Relaxed surfaces of VAsO5 (Pnma)

Miller indices refer to the conventional cell with roughly a = 8.0 Å, b = 6.3 Å, c = 7.2 Å. A slab's termination, or an adsorbate's site, needn't be the most stable one. Unless it was free, the lattice is the bulk crystal's, which may come from another functional.

A (100) slab (8 As, 40 O and 8 V atoms), relaxed in r2SCAN+rVV10:
56
Lattice="6.3386 0 0 0 7.1684 0 0 0 30.9684" pbc="T T F"
O 4.754 6.874 6.954
As 4.754 0.631 8.26
O 3.231 1.561 8.317
O 6.277 1.561 8.317
O 4.754 4.723 8.815
V 1.585 1.842 9.018
O 1.585 3.589 9.307
O 4.754 7.14 9.853
V 4.754 5.341 10.241
O 1.585 1.205 10.458
As 1.585 4.549 10.743
O 0.252 5.542 10.688
O 2.917 5.542 10.688
O 4.754 3.601 11.11
O 1.585 3.588 12.109
O 3.413 1.674 12.497
O 6.095 1.674 12.497
As 4.754 2.683 12.505
O 4.754 5.931 12.69
V 1.585 1.834 12.909
O 1.585 0.004 13.148
O 4.754 3.593 13.941
V 4.754 5.428 14.18
O 1.585 2.329 14.402
O 0.249 5.247 14.586
O 2.92 5.247 14.586
As 1.585 6.254 14.578
O 4.754 7.159 14.988
O 1.585 0.009 15.981
As 4.754 0.915 16.391
O 3.418 1.921 16.383
O 6.089 1.921 16.383
O 4.754 4.839 16.566
V 1.585 1.741 16.788
O 1.585 3.575 17.028
O 4.754 7.164 17.82
V 4.754 5.334 18.059
O 1.585 1.237 18.279
As 1.585 4.485 18.463
O 0.243 5.494 18.471
O 2.926 5.494 18.471
O 4.754 3.58 18.859
O 1.585 3.567 19.859
As 4.754 2.619 20.226
O 3.421 1.627 20.28
O 6.087 1.627 20.28
O 4.754 5.964 20.51
V 1.585 1.828 20.727
O 1.585 0.029 21.115
O 4.754 3.58 21.662
V 4.754 5.327 21.951
O 1.585 2.446 22.153
O 0.062 5.608 22.652
O 3.107 5.608 22.652
As 1.585 6.537 22.708
O 1.585 0.295 24.014

A (101) slab (8 As, 40 O and 8 V atoms), relaxed in r2SCAN+rVV10 with the first 20 atoms held:
56
Lattice="6.3386 0 0 0 10.528 0 0 0 25.4442" pbc="T T F"
O 0.25 6.459 10.898
O 2.919 6.459 10.898
O 1.585 1.602 11.071
As 4.754 9.715 11.388
O 4.754 2.788 11.692
O 4.754 8.047 11.686
O 3.42 10.418 12.112
O 6.088 10.418 12.112
V 1.585 10.008 12.247
O 4.754 5.297 12.53
O 1.585 8.58 12.914
V 4.754 3.869 13.198
O 0.25 3.459 13.333
O 2.919 3.459 13.333
O 1.585 0.561 13.752
O 1.585 5.83 13.758
As 1.585 4.161 14.056
O 4.754 1.746 14.374
O 3.42 7.417 14.546
O 6.088 7.417 14.546
O 4.754 0.329 7.26
O 0.209 9.1 8.067
O 2.96 9.1 8.067
V 4.754 9.593 8.165
O 1.585 6.167 8.4
O 1.585 0.96 8.486
As 1.585 9.831 8.761
O 4.754 7.459 9.114
O 3.416 2.553 9.263
O 6.092 2.553 9.263
V 1.585 2.449 9.749
O 4.754 4.877 9.77
O 4.754 10.328 9.78
As 4.754 3.219 10.03
As 1.585 5.875 9.986
O 1.585 4.14 10.375
O 1.585 9.417 10.395
V 4.754 6.62 10.474
O 4.754 4.46 15.05
V 1.585 7.257 14.971
O 4.754 9.737 15.07
As 1.585 0.129 15.414
As 4.754 8.002 15.459
V 4.754 0.9 15.695
O 1.585 3.548 15.665
O 1.585 9 15.674
O 0.247 0.796 16.181
O 2.923 0.796 16.181
O 1.585 6.418 16.33
As 4.754 4.046 16.683
O 4.754 2.389 16.958
O 4.754 7.709 17.044
V 1.585 4.283 17.279
O 3.379 4.776 17.377
O 6.129 4.776 17.377
O 1.585 3.019 18.185

A (001) slab (8 As, 40 O and 8 V atoms), relaxed in r2SCAN+rVV10:
56
Lattice="6.3386 0 0 0 7.7106 0 0 0 29.1568" pbc="T T F"
O 3.32 3.022 7.355
O 6.188 3.022 7.355
O 1.585 1.067 7.972
V 1.585 2.62 7.978
As 4.754 2.997 8.281
O 1.585 5.285 8.464
O 4.754 1.57 9.185
O 4.754 4.393 9.192
O 1.585 2.95 9.693
As 1.585 4.739 9.994
O 4.754 6.744 10.415
O 0.238 0.862 10.89
O 2.932 0.862 10.89
V 4.754 5.245 10.898
V 4.754 1.306 11.048
O 0.261 4.906 11.025
O 2.908 4.906 11.025
O 4.754 2.815 11.506
As 1.585 0.954 11.882
O 4.754 5.449 12.735
O 4.754 0.561 12.804
O 1.585 2.386 12.779
O 1.585 7.27 12.826
As 4.754 6.846 13.7
O 1.585 4.966 14.043
O 3.424 2.988 14.442
O 6.084 2.988 14.442
V 1.585 6.466 14.526
V 1.585 2.611 14.631
O 3.424 6.844 14.714
O 6.084 6.844 14.714
O 1.585 1.11 15.113
As 4.754 2.991 15.457
O 1.585 3.414 16.33
O 4.754 1.594 16.421
O 4.754 4.416 16.353
O 1.585 6.241 16.378
As 1.585 4.809 17.274
O 4.754 6.67 17.651
O 0.261 1.051 18.132
O 2.908 1.051 18.132
V 4.754 5.161 18.109
V 4.754 1.389 18.259
O 0.238 4.717 18.267
O 2.932 4.717 18.267
O 4.754 2.889 18.742
As 1.585 0.884 19.162
O 1.585 6.805 19.464
O 4.754 0.538 19.965
O 4.754 5.425 19.972
O 1.585 1.43 20.693
As 4.754 6.853 20.875
O 1.585 4.922 21.185
V 1.585 6.476 21.179
O 3.32 6.877 21.801
O 6.188 6.877 21.801

A (013) slab (20 As, 100 O and 20 V atoms), relaxed in r2SCAN+rVV10 with the first 48 atoms held:
140
Lattice="7.7106 0 0 0 20.322 0 0 0 25.0414" pbc="T T F"
O 6.194 0.654 10.847
O 6.639 4.065 10.784
O 4.747 6.016 10.811
O 5.372 10.815 10.847
O 4.927 14.226 10.784
O 6.819 16.177 10.811
O 3.362 0.652 10.854
O 0.494 10.813 10.854
O 0.891 5.924 11.054
O 2.964 16.085 11.054
O 4.747 8.513 11.752
O 6.819 18.674 11.752
O 1.072 0.211 12.021
O 1.517 3.622 11.958
O 4.349 3.625 11.952
O 0.891 8.421 11.995
O 2.784 10.372 12.021
O 2.338 13.783 11.958
O 7.217 13.786 11.952
O 2.964 18.582 11.995
As 4.768 6.909 12.225
As 6.798 17.07 12.225
V 2.572 0.041 12.474
V 1.283 10.202 12.474
V 6.427 0.006 12.568
V 5.138 10.167 12.568
As 2.942 3.299 12.817
As 0.913 13.46 12.817
O 6.819 1.786 13.046
O 6.639 9.996 13.02
O 4.747 11.947 13.046
O 4.927 20.157 13.02
O 3.362 6.583 13.09
O 6.194 6.585 13.083
O 0.494 16.744 13.09
O 5.372 16.746 13.083
O 2.964 1.695 13.29
O 0.891 11.856 13.29
O 6.819 4.283 13.988
O 4.747 14.444 13.988
O 2.964 4.191 14.231
O 1.517 9.553 14.194
O 4.349 9.556 14.188
O 0.891 14.352 14.231
O 2.338 19.714 14.194
O 7.217 19.717 14.188
O 1.072 6.143 14.257
O 2.784 16.304 14.257
O 6.911 5.125 6.176
O 4.655 15.286 6.176
O 6.679 8.208 6.846
O 4.887 18.369 6.846
O 2.103 1.808 7.226
O 1.752 11.969 7.226
O 1.529 8.851 7.476
O 2.326 19.012 7.476
O 7.056 2.659 7.609
As 6.915 4.443 7.618
O 4.08 7.865 7.626
O 4.51 12.82 7.609
As 4.65 14.604 7.618
O 7.485 18.026 7.626
V 7.545 8.831 7.974
V 4.021 18.992 7.974
As 0.804 1.859 8.17
As 3.051 12.02 8.17
V 3.048 8.774 8.361
V 0.807 18.935 8.361
O 4.813 0.172 8.548
O 0.158 0.256 8.489
O 6.753 10.333 8.548
O 3.698 10.417 8.489
O 5.505 4.777 8.575
O 6.061 14.938 8.575
O 0.527 4.841 8.652
O 3.328 15.002 8.652
O 4.713 2.609 9.502
O 7.528 7.809 9.462
O 6.853 12.77 9.502
O 4.038 17.97 9.462
O 0.989 2.469 9.753
O 2.839 4.472 9.791
O 2.866 12.63 9.753
O 1.017 14.633 9.791
O 2.536 7.912 9.884
O 1.319 18.073 9.884
As 4.769 1.049 10.014
As 6.797 11.21 10.014
V 1.328 4.236 10.196
V 2.528 14.397 10.196
V 5.163 4.294 10.283
V 6.403 14.455 10.283
As 1.056 7.496 10.619
As 2.799 17.657 10.619
As 6.654 2.712 14.422
As 4.911 12.873 14.422
V 2.547 5.914 14.758
V 6.383 5.972 14.845
V 1.308 16.075 14.758
V 5.183 16.133 14.845
As 2.942 9.159 15.027
As 0.914 19.32 15.027
O 5.174 2.296 15.157
O 6.392 12.457 15.157
O 4.872 5.736 15.251
O 6.721 7.738 15.288
O 6.694 15.897 15.251
O 4.845 17.899 15.288
O 2.998 7.598 15.54
O 0.857 17.759 15.54
O 0.183 2.399 15.579
O 3.672 12.56 15.579
O 7.184 5.367 16.39
O 4.382 15.528 16.39
O 2.206 5.431 16.466
O 2.897 10.035 16.493
O 1.649 15.591 16.466
O 0.958 20.196 16.493
O 7.553 9.951 16.553
O 4.013 20.112 16.553
V 4.662 1.433 16.681
V 6.903 11.594 16.681
As 6.906 8.349 16.871
As 4.66 18.51 16.871
V 0.166 1.377 17.067
V 3.69 11.538 17.067
O 3.63 2.343 17.416
As 0.795 5.764 17.424
O 0.655 7.548 17.432
O 0.225 12.504 17.416
As 3.06 15.925 17.424
O 3.2 17.709 17.432
O 6.182 1.356 17.566
O 5.384 11.517 17.566
O 5.608 8.4 17.815
O 5.958 18.561 17.815
O 1.032 1.999 18.195
O 2.824 12.16 18.195
O 0.8 5.082 18.865
O 3.056 15.243 18.865
